Relaxed structures: Fd-3m Si(100) on Pm-3m SrZrO3(100)

5 cells of Si(100) on 4 of SrZrO3(100), with [031] along [010]; the film is strained by −3.6% and −3.6% in the plane and +3.2% along its normal. The learned potential PET-MAD placed the film on the substrate, for up to three pairs of terminations. DFT then relaxed up to 6 Å on each side of the interface, with the rest of the substrate held and the rest of the film rigid, and the same atoms of each slab alone.

The interface (H10O60Si85Sr20Zr20), relaxed in r2SCAN+rVV10:
195
Lattice="8.2797 0 0 0 8.2797 0 0 0 57.6" pbc="T T F"
O 2.052 2.053 6.514
O 6.191 2.053 6.514
O 2.052 6.193 6.514
O 6.191 6.193 6.514
Sr 0.012 0.011 6.825
Sr 4.152 0.011 6.825
Sr 0.012 4.151 6.825
Sr 4.152 4.151 6.825
Zr 2.069 2.069 8.539
Zr 6.209 2.069 8.539
Zr 2.069 6.209 8.539
Zr 6.209 6.209 8.539
O 4.137 2.063 8.596
O 8.277 2.063 8.596
O 2.067 4.137 8.596
O 6.207 4.137 8.596
O 4.137 6.203 8.596
O 8.277 6.203 8.596
O 2.067 8.277 8.596
O 6.207 8.277 8.596
O 2.069 2.069 10.671
O 6.209 2.069 10.671
Sr 0 4.137 10.732
Sr 4.14 4.137 10.732
O 2.069 6.209 10.671
O 6.209 6.209 10.671
Sr 0 8.277 10.732
Sr 4.14 8.277 10.732
O 2.07 0 12.727
O 6.21 0 12.727
O 0 2.07 12.727
Zr 2.07 2.07 12.727
O 4.14 2.07 12.727
Zr 6.21 2.07 12.727
O 2.07 4.14 12.727
O 6.21 4.14 12.727
O 0 6.21 12.727
Zr 2.07 6.21 12.727
O 4.14 6.21 12.727
Zr 6.21 6.21 12.727
Sr 0 0 14.796
Sr 4.14 0 14.796
O 2.07 2.07 14.796
O 6.21 2.07 14.796
Sr 0 4.14 14.796
Sr 4.14 4.14 14.796
O 2.07 6.21 14.796
O 6.21 6.21 14.796
O 2.07 0 16.866
O 6.21 0 16.866
O 0 2.07 16.866
Zr 2.07 2.07 16.866
O 4.14 2.07 16.866
Zr 6.21 2.07 16.866
O 2.07 4.14 16.866
O 6.21 4.14 16.866
O 0 6.21 16.866
Zr 2.07 6.21 16.866
O 4.14 6.21 16.866
Zr 6.21 6.21 16.866
Sr 0 0 18.936
Sr 4.14 0 18.936
O 2.07 2.07 18.936
O 6.21 2.07 18.936
Sr 0 4.14 18.936
Sr 4.14 4.14 18.936
O 2.07 6.21 18.936
O 6.21 6.21 18.936
O 8.265 1.632 20.842
O 5.754 0.007 20.867
O 1.69 4.137 20.929
O 0.007 6.594 20.932
O 2.482 0.014 21.008
Zr 6.241 2.015 21.011
Zr 2.059 2.066 20.997
O 4.159 5.798 20.976
Zr 2.089 6.213 20.955
Zr 6.224 6.226 21.001
O 4.147 2.446 21.139
O 6.597 4.119 21.112
O 1.608 2.142 23.048
Sr 0.12 4.248 23.015
Sr 4.029 4.249 23.038
O 2.054 6.22 22.972
Sr 0.168 8.177 23.017
O 6.265 6.595 23.052
Sr 4.144 8.122 23.073
O 6.588 1.578 23.24
O 6.243 4.068 24.367
O 4.173 2.062 24.456
O 2.114 0.057 24.746
O 4.171 6.117 24.742
O 1.971 4.137 24.808
O 8.234 6.315 24.901
Zr 2.225 2.063 24.978
Zr 6.121 2.165 25.033
Zr 6.181 6.065 25.053
Zr 2.01 6.179 25.061
O 8.274 1.874 25.881
O 5.713 0.033 25.965
Si 6.226 4.559 27.441
Si 0.498 1.842 27.473
Si 3.922 3.367 27.541
Si 2.795 6.924 27.543
Si 4.964 8.045 27.475
Si 1.339 0.009 28.706
Si 7.75 3.413 28.791
Si 6.122 6.506 28.794
Si 4.575 1.614 28.877
Si 2.975 5.015 28.88
Si 7.88 7.413 30.068
Si 2.857 0.889 30.246
Si 1.213 4.226 30.163
Si 6.242 2.409 30.261
Si 4.562 5.796 30.348
Si 7.099 0.752 31.591
Si 2.044 2.565 31.598
Si 5.425 4.104 31.639
Si 0.413 5.844 31.596
Si 3.704 7.5 31.635
Si 5.394 0.013 33.008
Si 0.426 1.669 33.008
Si 3.738 3.324 33.008
Si 7.05 4.98 33.008
Si 2.082 6.636 33.008
Si 1.254 0.013 34.408
Si 4.566 1.669 34.408
Si 7.878 3.324 34.408
Si 2.91 4.98 34.408
Si 6.222 6.636 34.408
Si 2.91 0.84 35.809
Si 6.222 2.496 35.809
Si 1.254 4.152 35.809
Si 4.566 5.808 35.809
Si 7.878 7.464 35.809
Si 7.05 0.84 37.21
Si 2.082 2.496 37.21
Si 5.394 4.152 37.21
Si 0.426 5.808 37.21
Si 3.738 7.464 37.21
Si 5.394 0.013 38.611
Si 0.426 1.669 38.611
Si 3.738 3.324 38.611
Si 7.05 4.98 38.611
Si 2.082 6.636 38.611
Si 1.254 0.013 40.011
Si 4.566 1.669 40.011
Si 7.878 3.324 40.011
Si 2.91 4.98 40.011
Si 6.222 6.636 40.011
Si 2.91 0.84 41.412
Si 6.222 2.496 41.412
Si 1.254 4.152 41.412
Si 4.566 5.808 41.412
Si 7.878 7.464 41.412
Si 7.05 0.84 42.813
Si 2.082 2.496 42.813
Si 5.394 4.152 42.813
Si 0.426 5.808 42.813
Si 3.738 7.464 42.813
Si 5.394 0.013 44.213
Si 0.426 1.669 44.213
Si 3.738 3.324 44.213
Si 7.05 4.98 44.213
Si 2.082 6.636 44.213
Si 1.258 0.013 45.609
Si 4.57 1.669 45.609
Si 7.881 3.325 45.609
Si 2.914 4.981 45.609
Si 6.226 6.637 45.609
Si 2.927 0.816 47.004
Si 6.239 2.472 47.004
Si 1.271 4.128 47.004
Si 4.583 5.784 47.004
Si 7.895 7.44 47.004
Si 7.068 0.813 48.398
Si 2.101 2.469 48.398
Si 5.412 4.125 48.398
Si 0.445 5.781 48.398
Si 3.756 7.437 48.398
Si 5.263 0.286 49.732
Si 0.296 1.942 49.732
Si 3.607 3.598 49.732
Si 6.919 5.254 49.732
Si 1.952 6.91 49.732
H 4.601 1.603 49.909
H 7.912 3.259 49.909
H 2.945 4.915 49.909
H 6.256 6.571 49.909
H 1.289 8.227 49.909
H 0.525 1.496 51.129
H 3.837 3.152 51.129
H 7.149 4.808 51.129
H 2.181 6.464 51.129
H 5.493 8.12 51.129

The strained slab of Fd-3m Si(100) alone (H10Si85), relaxed in r2SCAN+rVV10:
95
Lattice="8.2797 0 0 0 8.2797 0 0 0 38.4" pbc="T T F"
Si 1.139 1.968 7.306
Si 5.052 8.058 7.344
Si 4.143 3.406 7.454
Si 6.19 4.417 8.037
Si 3.082 7.08 8.106
Si 1.328 0.149 8.797
Si 7.967 3.097 8.792
Si 6.171 6.61 8.824
Si 4.665 1.578 8.854
Si 3.091 4.904 8.907
Si 7.966 7.391 10.141
Si 1.3 4.127 10.185
Si 3.001 0.873 10.307
Si 6.343 2.306 10.289
Si 4.672 5.739 10.41
Si 0.496 5.768 11.622
Si 7.175 0.689 11.681
Si 2.118 2.504 11.669
Si 5.514 4.008 11.681
Si 3.804 7.449 11.695
Si 0.51 1.601 13.065
Si 3.821 3.257 13.065
Si 7.133 4.913 13.065
Si 2.166 6.569 13.065
Si 5.477 8.225 13.065
Si 4.649 1.601 14.466
Si 7.961 3.257 14.466
Si 2.993 4.913 14.466
Si 6.305 6.569 14.466
Si 1.338 8.225 14.466
Si 2.993 0.773 15.866
Si 6.305 2.429 15.866
Si 1.338 4.085 15.866
Si 4.649 5.741 15.866
Si 7.961 7.397 15.866
Si 7.133 0.773 17.267
Si 2.166 2.429 17.267
Si 5.477 4.085 17.267
Si 0.51 5.741 17.267
Si 3.821 7.397 17.267
Si 0.51 1.601 18.668
Si 3.821 3.257 18.668
Si 7.133 4.913 18.668
Si 2.166 6.569 18.668
Si 5.477 8.225 18.668
Si 4.649 1.601 20.069
Si 7.961 3.257 20.069
Si 2.993 4.913 20.069
Si 6.305 6.569 20.069
Si 1.338 8.225 20.069
Si 2.993 0.773 21.469
Si 6.305 2.429 21.469
Si 1.338 4.085 21.469
Si 4.649 5.741 21.469
Si 7.961 7.397 21.469
Si 7.133 0.773 22.87
Si 2.166 2.429 22.87
Si 5.477 4.085 22.87
Si 0.51 5.741 22.87
Si 3.821 7.397 22.87
Si 0.51 1.601 24.271
Si 3.821 3.257 24.271
Si 7.133 4.913 24.271
Si 2.166 6.569 24.271
Si 5.477 8.225 24.271
Si 4.653 1.602 25.666
Si 7.965 3.258 25.666
Si 2.997 4.914 25.666
Si 6.309 6.57 25.666
Si 1.341 8.226 25.666
Si 3.011 0.749 27.061
Si 6.322 2.405 27.061
Si 1.355 4.061 27.061
Si 4.667 5.717 27.061
Si 7.979 7.373 27.061
Si 7.152 0.746 28.455
Si 2.184 2.402 28.455
Si 5.496 4.058 28.455
Si 0.528 5.714 28.455
Si 3.84 7.37 28.455
Si 5.347 0.219 29.789
Si 0.379 1.875 29.789
Si 3.691 3.531 29.789
Si 7.003 5.187 29.789
Si 2.035 6.843 29.789
H 4.684 1.536 29.966
H 7.996 3.192 29.966
H 3.028 4.848 29.966
H 6.34 6.504 29.966
H 1.372 8.16 29.966
H 0.609 1.429 31.186
H 3.921 3.085 31.186
H 7.233 4.741 31.186
H 2.265 6.397 31.186
H 5.577 8.053 31.186

The interface (H10O60Si85Sr20Zr20), relaxed in r2SCAN+rVV10:
195
Lattice="8.2797 0 0 0 8.2797 0 0 0 57.6" pbc="T T F"
O 0.002 2.064 6.728
Zr 2.068 2.065 6.714
O 4.141 2.064 6.728
Zr 6.207 2.065 6.714
O 2.075 4.136 6.727
O 6.215 4.136 6.727
O 0.002 6.204 6.728
Zr 2.068 6.205 6.714
O 4.141 6.204 6.728
Zr 6.207 6.205 6.714
O 2.075 8.276 6.727
O 6.215 8.276 6.727
Sr 4.132 4.134 8.548
Sr 8.272 4.134 8.548
Sr 4.132 8.274 8.548
Sr 8.272 8.274 8.548
O 2.075 2.068 8.668
O 6.215 2.068 8.668
O 2.075 6.208 8.668
O 6.215 6.208 8.668
O 0.004 2.07 10.754
Zr 2.071 2.069 10.759
O 4.144 2.07 10.754
Zr 6.21 2.069 10.759
O 2.084 4.139 10.756
O 6.224 4.139 10.756
O 0.004 6.21 10.754
Zr 2.071 6.209 10.759
O 4.144 6.21 10.754
Zr 6.21 6.209 10.759
O 2.084 8.279 10.756
O 6.224 8.279 10.756
Sr 0 0 12.805
Sr 4.14 0 12.805
O 2.07 2.07 12.805
O 6.21 2.07 12.805
Sr 0 4.14 12.805
Sr 4.14 4.14 12.805
O 2.07 6.21 12.805
O 6.21 6.21 12.805
O 2.07 0 14.875
O 6.21 0 14.875
O 0 2.07 14.875
Zr 2.07 2.07 14.875
O 4.14 2.07 14.875
Zr 6.21 2.07 14.875
O 2.07 4.14 14.875
O 6.21 4.14 14.875
O 0 6.21 14.875
Zr 2.07 6.21 14.875
O 4.14 6.21 14.875
Zr 6.21 6.21 14.875
Sr 0 0 16.945
Sr 4.14 0 16.945
O 2.07 2.07 16.945
O 6.21 2.07 16.945
Sr 0 4.14 16.945
Sr 4.14 4.14 16.945
O 2.07 6.21 16.945
O 6.21 6.21 16.945
O 2.07 0 19.015
O 6.21 0 19.015
O 0 2.07 19.015
Zr 2.07 2.07 19.015
O 4.14 2.07 19.015
Zr 6.21 2.07 19.015
O 2.07 4.14 19.015
O 6.21 4.14 19.015
O 0 6.21 19.015
Zr 2.07 6.21 19.015
O 4.14 6.21 19.015
Zr 6.21 6.21 19.015
O 2.384 2.23 21.036
Sr 0.026 4.251 21.028
Sr 8.197 8.231 21.038
Sr 4.118 0.083 21.074
O 6.087 1.866 21.124
Sr 4.057 4.156 21.055
O 1.9 6.039 21.055
O 6.304 6.293 21.15
O 0.024 2.372 22.744
O 1.736 0.008 22.795
O 4.121 6.57 22.986
Zr 2.07 2.038 23.078
Zr 6.321 2.047 23.113
O 5.779 4.089 23.054
Zr 2.039 6.203 23.125
O 8.201 5.709 23.207
Zr 6.189 6.146 23.21
O 4.219 1.672 23.338
O 2.451 4.145 23.27
O 6.613 8.252 23.4
O 1.829 1.99 25.039
Sr 4.253 3.61 25.006
O 1.783 6.623 25.046
Sr 3.841 8.057 25.027
Sr 0.172 0.152 25.123
Sr 0.625 4.195 25.285
O 6.959 2.517 25.375
O 5.768 6.087 25.469
Si 6.777 2.427 27.057
Si 5.369 5.908 27.112
Si 3.104 4.917 27.33
Si 4.639 1.456 27.363
Si 1.991 0.087 27.704
Si 0.088 1.205 28.38
Si 6.789 4.462 28.352
Si 5.205 7.819 28.541
Si 3.597 3.056 28.659
Si 1.935 6.309 28.735
Si 1.877 2.014 29.816
Si 0.196 5.285 29.846
Si 6.919 0.277 29.934
Si 5.316 3.68 30.027
Si 3.648 7.026 30.089
Si 6.117 1.966 31.347
Si 1.08 3.677 31.302
Si 7.758 6.931 31.343
Si 2.746 0.437 31.353
Si 4.466 5.323 31.398
Si 4.427 1.2 32.746
Si 7.739 2.857 32.746
Si 2.771 4.512 32.746
Si 6.083 6.168 32.746
Si 1.115 7.824 32.746
Si 0.287 1.2 34.146
Si 3.599 2.857 34.146
Si 6.911 4.512 34.146
Si 1.943 6.168 34.146
Si 5.255 7.824 34.146
Si 6.911 0.373 35.547
Si 1.943 2.029 35.547
Si 5.255 3.684 35.547
Si 0.287 5.34 35.547
Si 3.599 6.996 35.547
Si 2.771 0.373 36.948
Si 6.083 2.029 36.948
Si 1.115 3.684 36.948
Si 4.427 5.34 36.948
Si 7.739 6.996 36.948
Si 4.427 1.2 38.348
Si 7.739 2.857 38.348
Si 2.771 4.512 38.348
Si 6.083 6.168 38.348
Si 1.115 7.824 38.348
Si 0.287 1.2 39.749
Si 3.599 2.857 39.749
Si 6.911 4.512 39.749
Si 1.943 6.168 39.749
Si 5.255 7.824 39.749
Si 6.911 0.373 41.15
Si 1.943 2.029 41.15
Si 5.255 3.684 41.15
Si 0.287 5.34 41.15
Si 3.599 6.996 41.15
Si 2.771 0.373 42.55
Si 6.083 2.029 42.55
Si 1.115 3.684 42.55
Si 4.427 5.34 42.55
Si 7.739 6.996 42.55
Si 4.427 1.2 43.951
Si 7.739 2.857 43.951
Si 2.771 4.512 43.951
Si 6.083 6.168 43.951
Si 1.115 7.824 43.951
Si 0.291 1.201 45.347
Si 3.603 2.857 45.347
Si 6.915 4.513 45.347
Si 1.947 6.169 45.347
Si 5.259 7.825 45.347
Si 6.928 0.348 46.742
Si 1.96 2.004 46.742
Si 5.272 3.66 46.742
Si 0.305 5.316 46.742
Si 3.616 6.972 46.742
Si 2.79 0.345 48.136
Si 6.102 2.001 48.136
Si 1.134 3.657 48.136
Si 4.446 5.313 48.136
Si 7.758 6.969 48.136
Si 4.297 1.474 49.469
Si 7.609 3.13 49.469
Si 2.641 4.786 49.469
Si 5.953 6.442 49.469
Si 0.985 8.098 49.469
H 0.322 1.135 49.647
H 3.634 2.791 49.647
H 6.946 4.447 49.647
H 1.978 6.103 49.647
H 5.29 7.759 49.647
H 4.526 1.028 50.866
H 7.838 2.684 50.866
H 2.871 4.34 50.866
H 6.182 5.996 50.866
H 1.215 7.652 50.866
